Relaxed surfaces of Ti4CN (R-3m)

Miller indices refer to the conventional cell with roughly a = 3.0 Å, c = 28.8 Å. A slab's termination, or an adsorbate's site, needn't be the most stable one. Unless it was free, the lattice is the bulk crystal's, which may come from another functional.

A (0001) slab (1 C, 1 N and 4 Ti atoms), relaxed in RPBE with the first 3 atoms held:
6
Lattice="3.0744 0 0 -1.5372 2.6625 0 0 0 21.8125" pbc="T T F"
Ti 0 0 6.114
C 1.537 0.888 7.217
Ti 0 1.775 8.404
Ti 1.537 0.888 10.928
N 0 1.775 12.086
Ti 0 0 13.164

A (0001) slab with CO added as an adsorbate (4 C, 3 N, 1 O and 12 Ti atoms), relaxed in RPBE with the first 9 atoms held:
20
Lattice="0 5.3251 0 -4.6117 2.6625 0 0 0 21.8125" pbc="T T F"
Ti 0 0 6.109
Ti -1.537 2.663 6.109
Ti -3.074 5.325 6.109
N -3.074 1.775 7.189
N 0 1.775 7.189
N -1.537 4.438 7.189
Ti -1.537 0.888 8.342
Ti -3.074 3.55 8.342
Ti 0 3.55 8.342
Ti -0.059 1.694 10.866
Ti -3.073 1.775 10.868
Ti -1.637 4.426 10.866
C -0.04 3.527 11.877
C -3.128 3.52 12.102
C -1.589 6.181 12.102
Ti -1.524 2.669 13.201
Ti -0.045 5.225 13.163
Ti -3.184 5.336 13.163
C -0.19 3.441 14.492
O -3.661 6.762 14.724

A (0001) slab with CO added as an adsorbate (4 C, 3 N, 1 O and 12 Ti atoms), relaxed in RPBE with the first 9 atoms held:
20
Lattice="0 5.3251 0 -4.6117 2.6625 0 0 0 21.8125" pbc="T T F"
Ti 0 0 6.109
Ti -1.537 2.663 6.109
Ti -3.074 5.325 6.109
N -3.074 1.775 7.189
N 0 1.775 7.189
N -1.537 4.438 7.189
Ti -1.537 0.888 8.342
Ti -3.074 3.55 8.342
Ti 0 3.55 8.342
Ti -2.989 1.728 10.811
Ti -4.504 4.381 10.901
Ti -1.432 4.376 10.901
C -1.454 0.842 12.004
C -2.973 3.5 12.053
C -4.515 6.154 12.053
Ti -4.429 2.56 13.246
Ti -1.495 2.574 13.199
Ti -2.975 5.336 13.199
C -3.055 1.767 14.49
O -1.946 1.126 14.82

A (0001) slab with CO added as an adsorbate (4 C, 3 N, 1 O and 12 Ti atoms), relaxed in RPBE with the first 9 atoms held:
20
Lattice="0 5.3251 0 -4.6117 2.6625 0 0 0 21.8125" pbc="T T F"
Ti 0 0 6.114
Ti -1.537 2.663 6.114
Ti -3.074 5.325 6.114
C -1.537 0.888 7.217
C -3.074 3.55 7.217
C 0 3.55 7.217
Ti -3.074 1.775 8.404
Ti 0 1.775 8.404
Ti -1.537 4.438 8.404
Ti -1.544 6.208 10.854
Ti -3.06 3.567 10.953
Ti -4.589 6.215 10.954
N -3.044 1.78 12.092
N -0.001 1.774 12.056
N -1.517 4.46 12.092
Ti -0.058 0.069 13.211
Ti -1.506 2.577 13.211
Ti -2.93 5.407 13.305
C -1.606 6.172 14.542
O -0.482 1.496 14.852
